Relaxed structures: amorphous Ni50B40Mo10

A learned potential made each cell by melting and quenching, and DFT then relaxed it at 0 K.

A cell of the glass, with its volume free (40 B, 10 Mo and 50 Ni atoms), relaxed in r2SCAN:
100
Lattice="9.7319 0 0 0 9.7319 0 0 0 9.7319" pbc="T T T"
Ni 9.396 5.813 0.209
Ni 3.502 1.785 0.331
Ni 7.327 2.685 0.597
Ni 7.573 7.425 0.676
B 5.863 1.068 0.842
Ni 0.03 3.422 0.767
B 2.91 6.176 0.775
B 5.236 2.822 0.916
B 1.633 2.143 0.977
Ni 2.336 4.03 0.953
B 0.742 8.923 1.119
B 8.653 9.275 1.133
Ni 4.544 5.144 1.18
B 4.005 9.233 1.21
B 5.87 6.757 1.565
Ni 1.404 7.13 1.701
Ni 5.832 8.802 1.784
Ni 2.322 0.14 1.91
Ni 0.156 1.167 1.924
B 0.665 5.17 1.992
B 9.193 6.661 2.009
B 4.04 3.47 2.132
Ni 3.86 7.393 2.077
Ni 8.326 4.749 2.236
Ni 4.722 1.394 2.413
B 8.627 2.728 2.363
Ni 6.102 3.62 2.549
Mo 7.388 0.906 2.647
Ni 2.552 2.397 2.773
Ni 9.341 8.605 2.837
Ni 2.684 5.245 2.866
Ni 7.466 6.883 2.977
B 4.073 9.223 3.003
Ni 5.31 5.799 3.268
Ni 0.578 3.634 3.39
B 9.301 1.694 3.771
Ni 2.339 8.491 3.816
B 5.885 2.07 3.919
B 7.105 5.183 3.866
Mo 0.388 6.346 4.135
Ni 4.259 3.452 4.204
B 2.715 6.612 4.249
Ni 6.798 8.624 4.341
B 8.528 0.147 4.443
Mo 7.802 3.237 4.442
Ni 1.407 1.153 4.466
B 3.992 5.479 4.68
B 6.401 6.641 4.717
Ni 4.514 7.662 4.723
Mo 4.257 0.691 4.828
B 2.645 2.612 4.987
Ni 0.339 8.804 5.105
B 0.183 4.431 5.194
Ni 2.247 4.744 5.257
Ni 6.871 1.003 5.369
Ni 5.773 4.842 5.523
B 5.674 2.682 5.556
B 2.331 9.327 5.613
Mo 8.217 5.776 5.825
Ni 9.149 1.417 5.982
Ni 2.107 7.348 5.981
B 5.672 9.098 5.997
Ni 1.135 3.031 6.327
B 8.898 3.619 6.298
B 0.135 7.273 6.428
Ni 3.909 5.977 6.647
Mo 8.104 8.72 6.642
Ni 6.063 7.1 6.671
Ni 2.718 1.253 6.763
Mo 4.018 3.38 6.899
Ni 3.876 8.803 7.09
Ni 5.493 1.109 7.275
B 7.683 1.132 7.336
Mo 7.004 3.266 7.264
B 1.98 4.6 7.347
Ni 1.284 9.075 7.414
B 0.899 1.405 7.534
B 5.503 5.215 7.542
B 5.937 8.761 7.826
Ni 9.472 4.611 7.878
B 8.896 6.785 7.857
B 3.032 7.217 7.924
B 9.276 0.337 7.96
Ni 1.226 6.519 8.127
Ni 7.284 5.693 8.422
B 7.275 7.7 8.444
B 2.874 0.387 8.521
Ni 9.028 2.249 8.475
Ni 1.859 2.872 8.61
Ni 3.286 5.212 8.772
B 5.484 2.053 9.064
Ni 5.573 4.088 9.149
B 1.299 4.739 9.122
Mo 5.076 7.066 9.227
Ni 9.451 8.356 9.164
Ni 4.723 9.687 9.21
Mo 7.33 0.146 9.27
B 8.158 4.147 9.339
Ni 1.108 0.661 9.467
Ni 2.63 8.308 9.6

A cell of the glass, with its volume free (40 B, 10 Mo and 50 Ni atoms), relaxed in r2SCAN:
100
Lattice="9.707 0 0 0 9.707 0 0 0 9.707" pbc="T T T"
Ni 8.042 5.629 0.236
Ni 7.264 7.999 0.199
B 1.53 3.925 0.438
Ni 5.992 4.255 0.353
B 3.888 2.101 0.635
B 5.433 1.072 0.744
Ni 1.676 1.8 0.913
Mo 0.137 7.495 0.884
Ni 9.358 3.333 1.015
B 3.144 6.452 0.964
Ni 7.139 2.337 1.082
Ni 4.764 7.609 1.082
B 4.89 5.585 1.244
B 1.661 9.365 1.152
Ni 3.585 4.009 1.419
Ni 9.036 0.628 1.512
Ni 3.59 0.258 1.564
B 7.504 4.243 1.746
Ni 1.73 5.477 1.894
Ni 6.745 6.514 2.039
B 8.088 8.319 2.068
Ni 6.496 9.598 2.066
B 1.546 3.429 2.226
B 3.041 2.191 2.29
Ni 2.241 7.847 2.415
Ni 5.112 2.073 2.494
Ni 9.025 5.321 2.454
B 7.655 1.467 2.785
Ni 5.736 4.464 2.852
Ni 3.979 6.195 2.946
B 5.281 7.752 2.968
B 0.738 6.576 3.232
Mo 1.531 0.666 3.297
B 8.874 7.374 3.324
B 3.632 1.265 3.617
Mo 9.495 2.692 3.624
B 7.662 4.542 3.578
B 1.003 4.64 3.562
Ni 8.541 9.592 3.696
Ni 4.838 9.46 3.816
B 5.796 6.281 3.923
Ni 6.949 7.905 4.028
B 6.61 0.687 4.118
Ni 6.96 2.737 4.138
Mo 3.008 3.462 4.11
B 2.768 8.399 4.268
B 5.183 3.589 4.594
Ni 0.755 8.087 4.62
B 4.482 5.247 4.811
Mo 2.288 6.064 4.893
Mo 9.127 5.682 5.052
Ni 5.033 1.747 5.151
B 1.269 2.109 5.203
B 1.07 3.954 5.194
Ni 6.535 4.931 5.228
B 8.583 8.108 5.295
B 8.007 1.633 5.448
Mo 4.528 7.525 5.359
Mo 2.901 0.474 5.58
Ni 0.049 0.558 5.568
Ni 7.243 9.539 5.857
Ni 9.24 3.111 6.19
Ni 7.161 7.01 6.296
Ni 4.588 3.803 6.526
B 0.744 6.932 6.562
Ni 6.804 2.817 6.705
Ni 2.377 2.854 6.691
B 7.937 4.654 6.669
B 4.513 5.774 6.812
Ni 5.115 0.074 7.001
B 4.217 1.892 7.002
Ni 1.188 4.908 6.96
Ni 1.462 8.776 7.007
B 1.087 1.26 7.091
Ni 2.789 6.817 7.275
Ni 8.54 1.217 7.513
B 3.084 4.832 7.501
Ni 8.708 8.388 7.516
B 3.566 8.642 7.56
Ni 6.326 5.195 7.786
Ni 9.037 6.034 7.828
B 6.747 8.793 7.821
Ni 5.249 7.428 7.861
B 7.286 6.927 8.295
Ni 8.299 3.769 8.425
B 0.852 7.435 8.386
Mo 2.854 0.886 8.495
B 7.149 2.271 8.585
Ni 0.713 2.671 8.57
Ni 5.229 2.198 8.755
Ni 3.082 3.434 8.891
Ni 4.19 5.648 9.068
Mo 0.395 9.684 9.072
Ni 1.791 5.731 9.212
Ni 7.127 0.467 9.295
B 0.099 4.767 9.324
Ni 4.909 9.308 9.288
B 8.724 1.838 9.488
Ni 2.625 8.105 9.466
B 6.076 6.308 9.628

A cell of the glass, with its volume free (40 B, 10 Mo and 50 Ni atoms), relaxed in r2SCAN:
100
Lattice="9.6998 0 0 0 9.6998 0 0 0 9.6998" pbc="T T T"
Ni 2.527 3.424 0.001
B 6.117 4.733 0.231
Ni 8.161 5.202 0.219
B 7.375 3.364 0.425
Mo 2.355 8.417 0.358
Ni 5.4 2.77 0.518
Ni 0.023 3.294 0.598
B 3.857 6.699 0.641
B 1.042 5.011 0.72
B 9.585 1.283 0.936
B 8.132 7.238 0.912
Ni 4.847 8.853 0.95
Ni 3.49 1.217 1.027
Ni 5.95 6.677 1.105
B 1.645 2.143 1.43
Ni 4.277 4.94 1.43
B 5.714 0.904 1.499
Ni 7.53 1.721 1.626
Ni 2.12 6.289 1.662
B 3.616 3.097 1.778
Ni 7.102 9.006 1.802
B 8.932 0.102 2.006
B 8.397 3.513 2.078
Ni 0.076 7.908 2.092
Ni 6.647 4.377 2.15
Ni 1.32 0.278 2.349
Ni 1.842 4.015 2.335
B 3.222 9.329 2.311
Ni 9.394 5.174 2.362
Ni 3.941 7.414 2.706
Ni 9.699 2.155 2.844
B 1.97 8.01 2.772
Ni 5.275 2.434 2.897
Ni 7.761 6.913 2.853
B 5.95 7.831 2.965
Ni 5.022 9.611 3.229
Ni 3.902 4.383 3.643
Mo 2.792 1.984 3.662
B 7.553 5.235 3.741
Ni 5.662 6.062 3.806
Ni 9.072 9.302 3.984
Ni 6.924 1.055 4.137
Ni 7.94 3.318 4.06
B 5.977 4.055 4.069
Ni 2.193 6.16 4.07
B 0.812 7.737 4.156
B 0.842 1.048 4.385
B 1.923 4.217 4.356
B 4.8 1.368 4.537
B 4.88 7.95 4.574
Mo 2.859 9.131 4.612
B 8.828 1.518 4.685
Mo 9.434 5.785 4.829
Ni 7.005 8.217 4.762
Ni 0.608 2.982 5.223
B 4.89 4.871 5.329
B 9.219 7.918 5.473
B 7.739 0.151 5.7
B 1.943 1.317 5.677
Ni 7.058 4.889 5.726
B 3.669 1.561 5.835
Ni 5.568 2.853 5.77
Ni 3.21 3.614 5.8
B 8.883 4.012 6.136
B 7.844 6.821 6.084
Ni 1.743 7.41 6.068
B 3.884 7.849 6.136
Ni 5.652 6.842 6.155
Mo 5.453 0.105 6.251
Ni 7.901 2.232 6.306
Mo 0.146 0.263 6.475
Ni 3.566 5.82 6.679
Ni 1.265 4.924 6.807
B 5.425 4.921 7.01
Mo 2.831 9.579 7.314
Ni 1.914 2.39 7.353
Ni 9.575 7.593 7.442
Ni 7.249 8.26 7.393
B 7.672 0.522 7.467
Ni 8.639 5.439 7.494
B 6.392 1.781 7.594
Ni 9.536 3.208 7.82
B 2.881 4.133 7.766
B 1.946 7.509 8.044
Mo 4.286 2.127 8.074
Ni 6.639 3.686 8.137
Ni 6.479 6.113 8.408
Mo 4.48 7.673 8.371
B 0.985 9.011 8.364
Ni 4.503 4.8 8.749
B 0.429 4.808 8.779
B 8.169 7.056 8.833
Ni 8.096 1.882 8.942
Ni 2.386 5.817 8.949
Ni 6.174 0.265 8.97
B 4.113 0.143 9.075
Ni 1.302 1.148 9.288
B 6.703 8.024 9.478
Mo 8.805 9.202 9.462
Ni 0.304 6.755 9.637

A cell of the glass, with its volume free (40 B, 10 Mo and 50 Ni atoms), relaxed in r2SCAN:
100
Lattice="9.7012 0 0 0 9.7012 0 0 0 9.7012" pbc="T T T"
B 6.616 1.371 0.123
B 5.59 4.403 0.153
Ni 7.995 9.569 0.225
B 9.063 5.052 0.273
B 5.878 9.422 0.319
Ni 3.192 5.88 0.503
Ni 0.465 8.452 0.463
B 0.379 0.836 0.622
B 0.321 3.559 0.769
B 2.289 3.904 0.811
Mo 6.794 7.31 1.048
Ni 8.281 2.097 1.155
Ni 7.373 4.452 1.182
Ni 5.629 2.681 1.262
B 2.023 7.44 1.402
Mo 4.438 8.037 1.414
Ni 1.17 5.374 1.537
B 4.587 0.682 1.584
Mo 2.333 9.686 1.726
Ni 3.263 2.433 1.778
Ni 5.215 5.379 1.899
Ni 8.844 6.301 2.024
B 8.476 8.357 2.021
B 9.196 0.274 2.054
B 3.161 4.631 2.161
Ni 0.816 1.894 2.319
Mo 6.7 0.283 2.491
Ni 9.274 3.878 2.668
B 7.116 5.637 2.775
B 4.94 1.768 2.895
Ni 0.569 8.147 2.857
B 8.459 1.665 3.119
B 5.719 8.028 3.3
B 3.989 5.675 3.41
Ni 4.433 3.64 3.48
Ni 2.18 6.473 3.471
Ni 4.332 9.551 3.455
Mo 6.915 3.177 3.559
B 0.456 5.506 3.574
B 0.971 0.386 3.704
Ni 2.008 3.912 3.703
Ni 7.558 7.512 3.72
Ni 8.757 9.562 4.141
Ni 2.633 1.508 4.18
Ni 8.305 5.214 4.391
Ni 5.881 5.654 4.381
Ni 4.212 7.382 4.416
Ni 2.242 8.83 4.538
B 7.381 1.316 4.632
B 0.253 4.025 4.639
Ni 9.677 2.08 4.661
Ni 5.187 1.571 4.821
B 3.471 3.133 5.116
Ni 0.05 7.076 5.072
B 5.301 3.613 5.308
B 3.765 0.141 5.389
Ni 3.696 5.195 5.384
B 2.221 7.068 5.466
Mo 6.108 8.9 5.502
B 6.96 4.362 5.61
B 8.291 8.372 5.659
Ni 1.39 5.236 5.819
Ni 1.746 2.935 6.097
B 5.022 6.737 6.23
Ni 0.479 9.107 6.25
Ni 6.752 2.535 6.315
Ni 8.279 0.838 6.385
B 0.484 1.439 6.448
Ni 9.063 3.825 6.411
Mo 7.392 6.431 6.481
Ni 3.53 8.234 6.606
Ni 4.252 2.431 6.892
B 9.592 5.972 6.863
B 4.498 0.289 7.007
Ni 5.391 4.706 6.997
B 3.059 4.233 7.137
Ni 2.335 0.749 7.202
B 7.312 4.188 7.401
Ni 1.448 7.123 7.355
Ni 8.053 8.574 7.681
Ni 3.603 6.07 7.816
B 2.56 2.669 7.911
Ni 6.243 0.546 7.956
B 8.674 5.07 8.013
Mo 5.497 7.874 8.216
B 0.36 8.579 8.157
Ni 0.017 0.85 8.313
B 7.835 1.557 8.321
Mo 1.243 4.658 8.559
Ni 6.229 2.962 8.656
Ni 8.728 3.25 8.833
Ni 6.825 5.617 8.83
Ni 9.173 6.774 8.842
Ni 3.804 3.684 9.125
Ni 2.772 8.205 9.086
B 1.745 0.226 9.228
Mo 4.03 0.869 9.192
B 1.442 6.681 9.499
Ni 1.652 2.242 9.611
B 5.035 6.158 9.601

A cell of the glass, with its volume free (40 B, 10 Mo and 50 Ni atoms), relaxed in r2SCAN:
100
Lattice="9.7042 0 0 0 9.7042 0 0 0 9.7042" pbc="T T T"
Ni 4.255 5.586 0.009
Ni 1.133 6.926 0.083
Ni 4.696 1.914 0.175
Ni 1.045 3.037 0.458
Ni 7.095 3.032 0.498
Ni 6.653 6.157 0.619
B 8.906 2.37 0.662
Ni 8.853 4.807 0.769
Mo 8.677 8.045 0.847
B 2.958 2.511 0.906
B 1.146 5.085 0.904
B 1.221 8.759 0.998
Ni 2.788 0.356 1.166
Ni 5.229 9.441 1.248
Ni 7.553 0.719 1.494
B 5.209 7.21 1.537
Ni 0.275 0.828 1.56
Ni 5.219 3.88 1.594
B 5.874 1.782 1.792
Mo 3.045 7.448 1.804
Ni 2.61 4.293 1.926
B 7.216 4.544 1.972
B 4.22 5.56 2.024
B 7.985 6.266 2.137
B 1.841 2.318 2.261
Ni 3.976 1.892 2.615
Ni 9.656 3.102 2.644
Ni 0.588 5.957 2.56
Ni 6.831 8.05 2.608
B 8.561 9.273 2.79
B 3.939 9.518 2.836
Ni 0.753 8.416 2.902
Ni 7.213 2.733 2.965
Ni 5.943 5.794 3.02
B 8.68 7.495 3.321
Ni 6.042 0.502 3.432
Ni 2.003 0.716 3.404
B 8.751 1.236 3.38
B 3.703 6.138 3.635
Ni 8.257 5.042 3.666
B 1.929 7.03 3.769
Ni 4.826 7.904 3.849
B 2.807 8.573 3.778
B 5.401 2.396 3.946
Ni 4.162 4.09 3.85
Ni 1.811 2.904 4.293
B 0.322 4.458 4.333
Ni 2.129 5.25 4.535
B 0.462 1.125 4.611
Ni 6.367 3.98 4.88
Ni 0.151 6.701 4.889
Mo 4.067 0.455 5.084
Mo 8.723 2.684 5.142
Mo 7.102 7.038 5.066
Mo 8.376 9.312 5.077
B 6.087 9.14 5.202
Ni 1.366 9.016 5.253
B 2.03 1.181 5.397
B 4.451 2.74 5.37
Ni 4.766 5.835 5.487
Ni 3.011 7.368 5.454
Ni 6.362 1.591 5.627
B 3.257 4.084 5.701
B 4.947 8.032 5.998
Ni 8.318 5.059 6.114
Ni 1.03 4.017 6.34
B 6.357 5.126 6.477
B 8.909 7.165 6.594
Ni 2.955 2.326 6.7
B 7.143 3.353 6.658
B 0.272 8.722 6.839
Mo 0.463 1.263 6.917
B 7.871 1.482 6.995
Ni 4.869 3.884 7.029
B 0.129 5.591 7.13
Ni 2.947 5.438 7.211
B 4.099 7.046 7.267
Ni 1.236 7.147 7.348
Mo 3.069 9.105 7.343
Ni 6.068 6.821 7.441
Mo 5.946 9.471 7.488
B 4.34 1.326 7.829
Ni 8.295 8.65 7.821
Ni 6.252 2.234 8.058
B 1.441 2.957 8.077
Mo 8.89 3.381 8.136
Ni 6.749 4.676 8.364
Ni 8.538 6.324 8.488
B 2.927 7.007 8.62
Ni 1.133 4.897 8.654
Ni 2.418 1.373 8.828
Ni 0.732 9.234 8.803
Ni 8.311 1.041 8.958
Ni 3.228 3.622 8.953
B 6.94 7.683 9.009
B 4.142 0.102 9.204
B 5.235 3.805 9.213
Ni 4.724 7.865 9.226
B 2.545 8.56 9.479
B 7.082 9.287 9.6

A cell of the glass, with its volume free (40 B, 10 Mo and 50 Ni atoms), relaxed in r2SCAN:
100
Lattice="9.698 0 0 0 9.698 0 0 0 9.698" pbc="T T T"
Mo 3.34 2.31 0.006
B 4.548 0.502 0.078
B 2.151 7.46 0.105
Mo 0.286 1.048 0.415
Ni 0.396 8.029 0.739
Ni 2.623 9.36 0.708
Ni 3.929 6.657 0.802
Ni 6.457 6.868 0.794
Ni 1.06 3.422 0.918
Mo 8.871 5.46 0.928
B 3.611 4.54 0.999
Ni 1.744 5.679 1.058
Ni 7.99 9.278 1.104
B 7.235 3.968 1.189
B 5.667 1.245 1.307
B 8.246 7.426 1.426
Ni 5.168 8.849 1.4
Ni 7.539 1.899 1.564
B 8.893 3.329 1.663
Ni 5.291 3.433 1.7
B 1.942 1.621 1.829
B 4.854 5.339 2.106
Ni 3.899 1.134 2.2
B 6.604 0.171 2.46
Ni 2.863 3.376 2.487
Ni 2.265 7.505 2.484
B 3.17 5.629 2.594
Ni 0.925 9.574 2.621
B 0.136 4.43 2.7
Ni 6.692 5.344 2.658
B 3.58 8.87 2.655
Ni 9.567 7.302 2.938
Ni 0.389 2.239 2.991
Ni 7.167 7.994 3.05
Ni 4.715 7.045 3.205
Ni 5.906 1.87 3.484
Ni 7.884 3.385 3.457
Ni 8.191 0.548 3.621
B 3.987 2.303 3.793
Ni 5.143 9.319 3.797
Ni 1.625 5.155 3.867
Ni 2.825 0.351 4.117
B 9.555 8.843 4.13
Ni 8.717 5.598 4.22
B 2.988 6.652 4.184
Mo 4.408 4.547 4.294
B 0.163 3.797 4.389
B 0.766 0.671 4.521
B 6.858 4.769 4.543
B 8.388 7.635 4.712
Ni 1.587 8.031 4.806
Mo 2.125 2.721 4.907
B 6.952 1.291 5.029
Ni 6.434 6.611 4.994
Ni 9.049 2.037 5.298
B 8.393 4.008 5.341
B 4.469 6.617 5.264
Ni 6.712 9.015 5.529
Ni 6.445 3.213 5.637
Mo 4.562 1.258 5.72
Ni 3.934 8.39 5.958
Ni 2.602 6.112 6.075
Ni 9.115 9.201 6.052
Ni 0.006 6.749 6.216
Ni 1.807 0.308 6.252
B 3.297 4.107 6.342
B 7.793 7.368 6.418
Mo 0.588 4.225 6.701
B 8.286 3.182 6.845
Ni 4.977 5.323 6.765
Ni 7.707 5.307 6.76
B 1.896 7.908 6.8
B 5.407 9.336 7.102
Ni 2.528 2.432 7.233
Mo 7.188 1.254 7.251
B 7.48 8.778 7.412
Ni 0.104 1.559 7.492
Ni 4.797 3.065 7.496
Ni 5.946 7.362 7.487
B 6.711 3.584 7.639
Ni 3.455 0.044 8.039
B 5.061 1.139 8.1
Ni 3.447 7.282 8.191
B 9.038 5.523 8.31
Ni 1.116 6.525 8.326
Ni 1.014 8.921 8.323
B 1.787 1.052 8.476
Mo 2.939 4.732 8.498
B 8.658 9.519 8.52
Ni 8.351 7.423 8.647
B 1.215 2.878 8.679
B 4.951 5.933 8.816
Mo 8.6 3.236 9.007
B 0.727 4.666 9.039
Ni 6.728 5.019 9.038
Ni 6.27 9.299 9.014
B 5.103 7.717 9.317
B 7.857 1.141 9.404
Ni 6.092 2.387 9.357
B 4.894 4.136 9.421
